Relaxed structures from a DFT study of an N vacancy near the interface of pseudomorphic Al0.25Ga0.75N on GaN(0001)

They can include metastable forms and reference structures, such as a clean host or a free molecule. Learned potentials proposed many of the starting structures, and made any amorphous part.

A periodic cell (Al40Ga280N319, charge +2, net moment 1 μB), relaxed in HSE06:
639
Lattice="12.7344 11.0283 0 -12.7344 11.0283 0 0 0 25.7721" pbc="T T T"
N -0.001 1.842 0.716
N -4.777 4.594 0.716
N -1.59 4.593 0.716
N 1.587 4.593 0.716
N 4.775 4.594 0.716
N -6.368 7.352 0.668
N -3.184 7.353 0.716
N -0.001 7.351 0.673
N 3.182 7.354 0.716
N 6.365 7.352 0.668
N -11.142 10.109 0.715
N -7.962 10.109 0.713
N -4.774 10.108 0.712
N -1.595 10.107 0.713
N 1.592 10.107 0.713
N 4.772 10.108 0.712
N 7.96 10.109 0.713
N 11.14 10.109 0.715
N -9.553 12.867 0.673
N -6.369 12.869 0.713
N -3.185 12.866 0.667
N -0.001 12.868 0.711
N 3.183 12.866 0.667
N 6.367 12.869 0.713
N 9.55 12.867 0.673
N -4.779 15.622 0.711
N -1.591 15.623 0.71
N 1.589 15.623 0.71
N 4.777 15.622 0.711
N -3.185 18.383 0.711
N -0.001 18.382 0.667
N 3.183 18.383 0.711
Ga -3.186 3.671 1.346
Ga 3.183 3.671 1.346
Ga -4.783 6.437 1.343
Ga -1.589 6.437 1.346
Ga 1.586 6.437 1.346
Ga 4.78 6.437 1.343
Ga -6.368 9.185 1.339
Ga -0.001 9.187 1.342
Ga 6.366 9.185 1.339
Ga -11.138 11.949 1.346
Ga -7.963 11.949 1.343
Ga 7.961 11.949 1.343
Ga 11.136 11.949 1.346
Ga -4.771 11.95 1.339
Ga -1.598 11.951 1.338
Ga 1.595 11.951 1.338
Ga 4.768 11.95 1.339
Ga -3.184 14.699 1.337
Ga -0.001 14.705 1.35
Ga 3.182 14.699 1.337
Ga -4.781 17.464 1.339
Ga -1.588 17.464 1.338
Ga 1.586 17.464 1.338
Ga 4.779 17.464 1.339
Ga -0.001 20.211 1.343
Ga -0.001 3.676 1.361
Ga -9.551 9.189 1.354
Ga -3.185 9.192 1.354
Ga 3.182 9.192 1.354
Ga 9.549 9.189 1.354
Ga -6.367 14.704 1.354
Ga 6.364 14.704 1.354
N -3.184 3.674 3.299
N -0.001 3.676 3.308
N 3.182 3.674 3.299
N -4.778 6.434 3.297
N -1.591 6.434 3.299
N 1.589 6.434 3.299
N 4.776 6.434 3.297
N -9.552 9.191 3.303
N -6.368 9.188 3.294
N -3.185 9.19 3.303
N -0.001 9.188 3.296
N 3.182 9.19 3.303
N 6.366 9.188 3.294
N 9.55 9.191 3.303
N -11.143 11.949 3.299
N -7.963 11.949 3.296
N -4.775 11.948 3.293
N -1.595 11.948 3.293
N 1.592 11.948 3.293
N 4.773 11.948 3.293
N 7.96 11.949 3.296
N 11.14 11.949 3.299
N -6.369 14.705 3.303
N -3.185 14.702 3.292
N -0.001 14.705 3.3
N 3.183 14.702 3.292
N 6.366 14.705 3.303
N -4.778 17.463 3.293
N -1.591 17.463 3.293
N 1.589 17.463 3.293
N 4.776 17.463 3.293
N -0.001 20.217 3.296
Ga -0.001 1.837 3.939
Ga -4.777 4.596 3.935
Ga -1.594 4.596 3.939
Ga 1.592 4.596 3.939
Ga 4.774 4.596 3.935
Ga -6.369 7.352 3.936
Ga -3.185 7.352 3.935
Ga -0.001 7.353 3.94
Ga 3.183 7.352 3.935
Ga 6.367 7.353 3.936
Ga -11.144 10.109 3.935
Ga -7.959 10.109 3.933
Ga -4.778 10.11 3.932
Ga -1.592 10.111 3.932
Ga 1.59 10.111 3.932
Ga 4.775 10.11 3.932
Ga 7.957 10.109 3.933
Ga 11.142 10.109 3.935
Ga -9.552 12.866 3.94
Ga -6.367 12.865 3.933
Ga -3.184 12.867 3.934
Ga -0.001 12.866 3.93
Ga 3.182 12.867 3.934
Ga 6.365 12.865 3.933
Ga 9.549 12.866 3.94
Ga -4.775 15.624 3.931
Ga -1.594 15.624 3.93
Ga 1.591 15.624 3.93
Ga 4.772 15.624 3.931
Ga -3.184 18.379 3.932
Ga -0.001 18.379 3.935
Ga 3.182 18.379 3.932
N -0.001 1.839 5.895
N -4.776 4.595 5.891
N -1.593 4.595 5.895
N 1.59 4.595 5.895
N 4.773 4.595 5.891
N -6.369 7.352 5.89
N -3.184 7.352 5.891
N -0.001 7.352 5.894
N 3.182 7.352 5.891
N 6.366 7.352 5.89
N -11.144 10.11 5.891
N -7.96 10.11 5.889
N -4.777 10.11 5.888
N -1.593 10.11 5.888
N 1.59 10.11 5.888
N 4.775 10.11 5.888
N 7.957 10.11 5.889
N 11.142 10.11 5.891
N -9.553 12.867 5.895
N -6.368 12.866 5.888
N -3.185 12.867 5.888
N -0.001 12.866 5.886
N 3.182 12.866 5.888
N 6.366 12.866 5.888
N 9.55 12.867 5.895
N -4.776 15.624 5.887
N -1.593 15.624 5.886
N 1.591 15.624 5.886
N 4.774 15.624 5.887
N -3.185 18.38 5.887
N -0.001 18.38 5.889
N 3.182 18.38 5.887
Ga -3.185 3.677 6.527
Ga -0.001 3.676 6.53
Ga 3.183 3.677 6.527
Ga -4.777 6.434 6.523
Ga -1.594 6.433 6.527
Ga 1.591 6.433 6.527
Ga 4.775 6.434 6.523
Ga -9.551 9.189 6.523
Ga -6.368 9.191 6.523
Ga -3.185 9.192 6.523
Ga -0.001 9.193 6.523
Ga 3.182 9.192 6.523
Ga 6.366 9.191 6.523
Ga 9.549 9.189 6.523
Ga -11.144 11.946 6.527
Ga -7.958 11.947 6.523
Ga -4.776 11.947 6.522
Ga -1.592 11.948 6.522
Ga 1.59 11.948 6.522
Ga 4.774 11.947 6.522
Ga 7.956 11.947 6.523
Ga 11.142 11.946 6.527
Ga -6.367 14.704 6.522
Ga -3.184 14.705 6.521
Ga -0.001 14.705 6.521
Ga 3.182 14.705 6.521
Ga 6.365 14.704 6.522
Ga -4.776 17.461 6.522
Ga -1.593 17.461 6.522
Ga 1.591 17.461 6.522
Ga 4.773 17.461 6.522
Ga -0.001 20.217 6.523
N -3.184 3.677 8.487
N -0.001 3.676 8.493
N 3.182 3.677 8.487
N -4.777 6.434 8.48
N -1.594 6.432 8.487
N 1.591 6.432 8.487
N 4.775 6.434 8.48
N -9.551 9.19 8.482
N -6.368 9.191 8.479
N -3.185 9.191 8.482
N -0.001 9.192 8.48
N 3.182 9.191 8.482
N 6.366 9.191 8.479
N 9.549 9.19 8.482
N -11.145 11.947 8.487
N -7.959 11.947 8.48
N -4.776 11.948 8.479
N -1.593 11.948 8.478
N 1.59 11.948 8.478
N 4.774 11.948 8.479
N 7.957 11.947 8.48
N 11.143 11.947 8.487
N -6.368 14.704 8.482
N -3.184 14.705 8.478
N -0.001 14.705 8.48
N 3.182 14.705 8.478
N 6.365 14.704 8.482
N -4.776 17.461 8.479
N -1.593 17.461 8.479
N 1.591 17.461 8.479
N 4.774 17.461 8.479
N -0.001 20.218 8.48
Ga -0.001 1.837 9.119
Ga -4.779 4.597 9.112
Ga -1.594 4.596 9.119
Ga 1.592 4.596 9.119
Ga 4.777 4.597 9.112
Ga -6.37 7.353 9.11
Ga -3.188 7.354 9.112
Ga -0.001 7.356 9.109
Ga 3.185 7.354 9.112
Ga 6.368 7.353 9.11
Ga -11.145 10.106 9.112
Ga -7.958 10.109 9.113
Ga -4.778 10.111 9.112
Ga -1.592 10.112 9.112
Ga 1.59 10.112 9.112
Ga 4.776 10.111 9.112
Ga 7.956 10.109 9.113
Ga 11.142 10.106 9.112
Ga -9.549 12.865 9.109
Ga -6.367 12.865 9.112
Ga -3.184 12.867 9.11
Ga -0.001 12.866 9.112
Ga 3.182 12.867 9.11
Ga 6.364 12.865 9.112
Ga 9.547 12.865 9.109
Ga -4.774 15.624 9.112
Ga -1.594 15.623 9.112
Ga 1.591 15.623 9.112
Ga 4.771 15.624 9.112
Ga -3.184 18.378 9.112
Ga -0.001 18.378 9.11
Ga 3.182 18.378 9.112
N -0.001 1.837 11.091
N -4.778 4.598 11.073
N -1.594 4.596 11.091
N 1.591 4.596 11.091
N 4.775 4.598 11.073
N -6.37 7.352 11.068
N -3.188 7.352 11.073
N -0.001 7.356 11.069
N 3.185 7.352 11.073
N 6.367 7.352 11.068
N -11.146 10.107 11.073
N -7.958 10.11 11.073
N -4.78 10.112 11.072
N -1.591 10.112 11.072
N 1.589 10.112 11.072
N 4.777 10.112 11.072
N 7.955 10.11 11.073
N 11.143 10.107 11.073
N -9.549 12.865 11.069
N -6.367 12.864 11.072
N -3.184 12.867 11.066
N -0.001 12.864 11.071
N 3.182 12.867 11.066
N 6.365 12.864 11.073
N 9.547 12.865 11.069
N -4.773 15.625 11.072
N -1.595 15.624 11.071
N 1.593 15.624 11.071
N 4.77 15.625 11.072
N -3.184 18.376 11.072
N -0.001 18.379 11.067
N 3.182 18.376 11.072
Ga -3.196 3.671 11.697
Ga -0.001 3.676 11.704
Ga 3.193 3.671 11.697
Ga -4.782 6.436 11.704
Ga -1.594 6.446 11.697
Ga 1.591 6.446 11.696
Ga 4.779 6.436 11.704
Ga -9.55 9.186 11.693
Ga -6.368 9.188 11.705
Ga -3.186 9.195 11.693
Ga -0.001 9.195 11.705
Ga 3.183 9.195 11.693
Ga 6.365 9.188 11.705
Ga 9.547 9.186 11.693
Ga -11.134 11.941 11.697
Ga -7.956 11.945 11.705
Ga -4.772 11.95 11.705
Ga 4.77 11.95 11.705
Ga 7.954 11.945 11.705
Ga 11.131 11.941 11.697
Ga -1.594 11.951 11.706
Ga 1.592 11.951 11.706
Ga -6.363 14.704 11.693
Ga -3.183 14.702 11.706
Ga -0.001 14.705 11.694
Ga 3.18 14.702 11.706
Ga 6.361 14.704 11.693
Ga -4.777 17.462 11.706
Ga -1.591 17.46 11.706
Ga 1.589 17.46 11.706
Ga 4.775 17.462 11.706
Ga -0.001 20.211 11.704
N -9.549 9.187 13.646
N -3.185 9.195 13.646
N 3.183 9.195 13.646
N 9.546 9.187 13.646
N -6.364 14.703 13.646
N -0.001 14.705 13.645
N 6.362 14.704 13.646
N -3.197 3.638 13.668
N 3.194 3.638 13.668
N -0.001 3.676 13.707
N -4.808 6.451 13.671
N -1.566 6.463 13.668
N 1.564 6.463 13.668
N 4.805 6.451 13.671
N -6.367 9.156 13.67
N -0.001 9.159 13.671
N 6.365 9.156 13.67
N -11.105 11.956 13.668
N -7.987 11.963 13.671
N -4.745 11.966 13.67
N -1.623 11.966 13.669
N 1.62 11.966 13.669
N 4.743 11.966 13.67
N 7.985 11.963 13.671
N 11.103 11.956 13.668
N -3.183 14.67 13.669
N 3.181 14.67 13.669
N -4.807 17.478 13.67
N -1.563 17.478 13.67
N 1.561 17.478 13.67
N 4.805 17.478 13.67
N -0.001 20.182 13.671
Ga -0.001 1.792 14.231
Ga -1.632 4.618 14.231
Ga 1.63 4.618 14.231
Ga -4.793 4.598 14.279
Ga 4.791 4.598 14.279
Al -6.372 7.354 14.268
Ga -3.195 7.366 14.279
Al -0.001 7.363 14.264
Ga 3.192 7.366 14.279
Al 6.37 7.354 14.268
Ga -11.138 10.093 14.279
Ga -7.959 10.106 14.281
Ga -4.777 10.112 14.282
Ga -1.595 10.114 14.281
Ga 1.593 10.114 14.281
Ga 4.774 10.112 14.282
Ga 7.957 10.106 14.281
Ga 11.136 10.093 14.279
Al -9.543 12.861 14.264
Ga -6.364 12.867 14.281
Al -3.183 12.868 14.269
Ga -0.001 12.87 14.283
Al 3.181 12.868 14.269
Ga 6.361 12.867 14.281
Al 9.541 12.861 14.264
Ga -4.773 15.622 14.282
Ga -1.59 15.621 14.283
Ga 1.588 15.621 14.283
Ga 4.77 15.622 14.282
Ga -3.185 18.377 14.282
Al -0.001 18.375 14.268
Ga 3.183 18.377 14.282
N -0.001 1.854 16.237
N -4.807 4.578 16.243
N -1.579 4.587 16.237
N 1.577 4.587 16.237
N 4.805 4.578 16.243
N -6.369 7.352 16.167
N -3.185 7.388 16.243
N -0.001 7.351 16.167
N 3.183 7.388 16.243
N 6.366 7.352 16.167
N -11.114 10.091 16.243
N -7.99 10.092 16.242
N -4.747 10.092 16.242
N -1.623 10.092 16.242
N 1.621 10.092 16.242
N 4.745 10.092 16.242
N 7.988 10.092 16.242
N 11.111 10.091 16.243
N -9.553 12.867 16.167
N -6.369 12.901 16.242
N -3.185 12.866 16.167
N -0.001 12.902 16.242
N 3.182 12.866 16.167
N 6.366 12.901 16.242
N 9.55 12.867 16.167
N -4.806 15.606 16.242
N -1.562 15.606 16.242
N 1.56 15.606 16.242
N 4.804 15.606 16.242
N -3.185 18.415 16.242
N -0.001 18.38 16.167
N 3.182 18.415 16.242
Al -0.001 3.676 16.429
Ga -3.202 3.661 16.829
Ga 3.2 3.661 16.829
Ga -4.789 6.441 16.84
Ga 4.787 6.441 16.84
Ga -1.588 6.456 16.829
Ga 1.586 6.456 16.829
Al -9.547 9.185 16.836
Ga -6.367 9.183 16.843
Al -3.186 9.198 16.836
Ga -0.001 9.194 16.842
Al 3.183 9.198 16.836
Ga 6.365 9.182 16.843
Al 9.545 9.185 16.836
Ga -11.122 11.94 16.829
Ga -7.958 11.946 16.842
Ga 7.955 11.946 16.842
Ga 11.12 11.94 16.829
Ga -4.766 11.953 16.843
Ga -1.599 11.955 16.843
Ga 1.597 11.955 16.843
Ga 4.764 11.953 16.842
Al -6.361 14.703 16.836
Ga -3.182 14.696 16.843
Al -0.001 14.705 16.84
Ga 3.18 14.696 16.843
Al 6.359 14.703 16.836
Ga -4.782 17.464 16.843
Ga -1.586 17.462 16.843
Ga 1.584 17.462 16.843
Ga 4.779 17.464 16.843
Ga -0.001 20.203 16.84
N -9.548 9.191 18.731
N -3.182 9.193 18.731
N 3.18 9.193 18.731
N 9.545 9.191 18.731
N -6.367 14.701 18.731
N -0.001 14.705 18.733
N 6.365 14.701 18.731
N -3.178 3.635 18.795
N 3.176 3.635 18.795
N -1.554 6.448 18.795
N 1.552 6.448 18.795
N -4.807 6.451 18.802
N 4.805 6.451 18.802
N -0.001 9.147 18.802
N -6.367 9.154 18.802
N 6.365 9.154 18.802
N -11.112 11.973 18.795
N -7.997 11.969 18.802
N -4.744 11.967 18.802
N -1.625 11.965 18.802
N 1.622 11.965 18.802
N 4.742 11.967 18.801
N 7.995 11.969 18.802
N 11.109 11.973 18.795
N -3.184 14.666 18.802
N 3.182 14.666 18.801
N -4.811 17.479 18.802
N -1.561 17.481 18.802
N 1.559 17.481 18.802
N 4.808 17.479 18.802
N -0.001 20.183 18.802
Ga -4.819 4.599 19.413
Ga 4.816 4.599 19.413
Al -6.374 7.356 19.408
Ga -3.209 7.387 19.414
Al -0.001 7.363 19.418
Ga 3.206 7.387 19.414
Al 6.372 7.356 19.408
Ga -11.127 10.071 19.413
Ga -7.962 10.104 19.41
Ga -4.772 10.111 19.409
Ga -1.598 10.112 19.41
Ga 1.595 10.112 19.41
Ga 4.77 10.111 19.409
Ga 7.96 10.104 19.41
Ga 11.124 10.071 19.413
Al -9.543 12.861 19.418
Ga -6.364 12.871 19.41
Al -3.183 12.867 19.407
Ga -0.001 12.877 19.408
Al 3.181 12.867 19.407
Ga 6.362 12.871 19.41
Al 9.54 12.861 19.418
Ga -4.775 15.619 19.409
Ga -1.585 15.618 19.408
Ga 1.583 15.618 19.408
Ga 4.773 15.619 19.409
Ga -3.186 18.381 19.409
Al -0.001 18.372 19.407
Ga 3.184 18.381 19.409
Ga -0.001 1.658 19.48
Ga -1.749 4.685 19.48
Ga 1.746 4.685 19.48
N -6.366 7.351 21.295
N -0.001 7.351 21.298
N 6.364 7.351 21.295
N -9.553 12.867 21.298
N -3.185 12.866 21.295
N 3.183 12.866 21.295
N 9.55 12.867 21.298
N -0.001 18.383 21.295
N -0.001 1.874 21.37
N -4.806 4.575 21.364
N -1.562 4.577 21.37
N 1.559 4.577 21.37
N 4.803 4.575 21.364
N -3.182 7.388 21.364
N 3.18 7.388 21.364
N -11.112 10.094 21.364
N -7.992 10.091 21.365
N -4.744 10.09 21.364
N -1.625 10.09 21.365
N 1.623 10.09 21.365
N 4.742 10.09 21.364
N 7.99 10.091 21.365
N 11.109 10.094 21.364
N -6.369 12.904 21.365
N -0.001 12.904 21.365
N 6.367 12.904 21.365
N -4.81 15.605 21.364
N -1.561 15.606 21.364
N 1.558 15.606 21.364
N 4.808 15.605 21.364
N -3.185 18.419 21.364
N 3.183 18.419 21.364
Ga -3.207 3.653 21.997
Al -0.001 3.676 21.978
Ga 3.204 3.653 21.997
Ga -4.788 6.44 21.98
Ga 4.786 6.44 21.979
Ga -1.584 6.463 21.997
Ga 1.582 6.463 21.997
Al -9.547 9.186 21.977
Ga -6.367 9.181 21.975
Al -3.185 9.197 21.977
Ga -0.001 9.193 21.978
Al 3.183 9.197 21.977
Ga 6.364 9.181 21.975
Al 9.545 9.186 21.977
Ga -11.113 11.94 21.997
Ga -7.958 11.946 21.978
Ga 7.955 11.946 21.978
Ga 11.111 11.94 21.997
Ga -4.766 11.952 21.974
Ga -1.6 11.955 21.973
Ga 1.598 11.955 21.973
Ga 4.763 11.952 21.974
Al -6.362 14.703 21.977
Ga -3.183 14.696 21.973
Al -0.001 14.705 21.973
Ga 3.181 14.696 21.973
Al 6.36 14.703 21.977
Ga -4.783 17.465 21.974
Ga -1.586 17.464 21.973
Ga 1.583 17.464 21.973
Ga 4.781 17.465 21.974
Ga -0.001 20.204 21.979
N -3.183 3.637 23.934
N 3.181 3.637 23.934
N -0.001 3.676 23.858
N -4.81 6.452 23.928
N -1.558 6.452 23.934
N 1.556 6.452 23.934
N 4.807 6.452 23.928
N -0.001 9.149 23.928
N -9.553 9.192 23.865
N -6.369 9.151 23.927
N -3.184 9.188 23.865
N 3.182 9.188 23.865
N 6.366 9.151 23.927
N 9.55 9.192 23.865
N -11.11 11.969 23.934
N -7.996 11.968 23.928
N -4.743 11.967 23.927
N -1.627 11.966 23.926
N 1.625 11.966 23.926
N 4.741 11.967 23.927
N 7.993 11.968 23.928
N 11.108 11.969 23.934
N -6.37 14.705 23.865
N -3.185 14.665 23.926
N -0.001 14.705 23.864
N 3.183 14.665 23.926
N 6.368 14.705 23.865
N -4.811 17.482 23.926
N -1.559 17.482 23.926
N 1.556 17.482 23.926
N 4.809 17.482 23.926
N -0.001 20.181 23.928
Ga -0.001 1.844 24.545
Ga -4.786 4.595 24.542
Ga -1.588 4.592 24.545
Ga 1.586 4.592 24.545
Ga 4.784 4.595 24.542
Al -6.37 7.353 24.544
Ga -3.189 7.361 24.542
Ga 3.187 7.361 24.542
Al 6.368 7.353 24.544
Ga -11.139 10.101 24.542
Ga -7.964 10.105 24.537
Ga -4.773 10.108 24.535
Ga -1.598 10.109 24.536
Ga 1.596 10.109 24.536
Ga 4.77 10.108 24.535
Ga 7.962 10.106 24.537
Ga 11.136 10.101 24.542
Ga -6.366 12.872 24.536
Al -3.184 12.867 24.542
Ga -0.001 12.872 24.533
Al 3.182 12.867 24.542
Ga 6.364 12.872 24.536
Ga -4.779 15.621 24.534
Ga -1.588 15.621 24.532
Ga 1.586 15.621 24.532
Ga 4.777 15.621 24.534
Ga -3.184 18.384 24.534
Al -0.001 18.378 24.543
Ga 3.182 18.384 24.534
Al -0.001 7.357 24.554
Al -9.548 12.864 24.554
Al 9.546 12.864 24.554
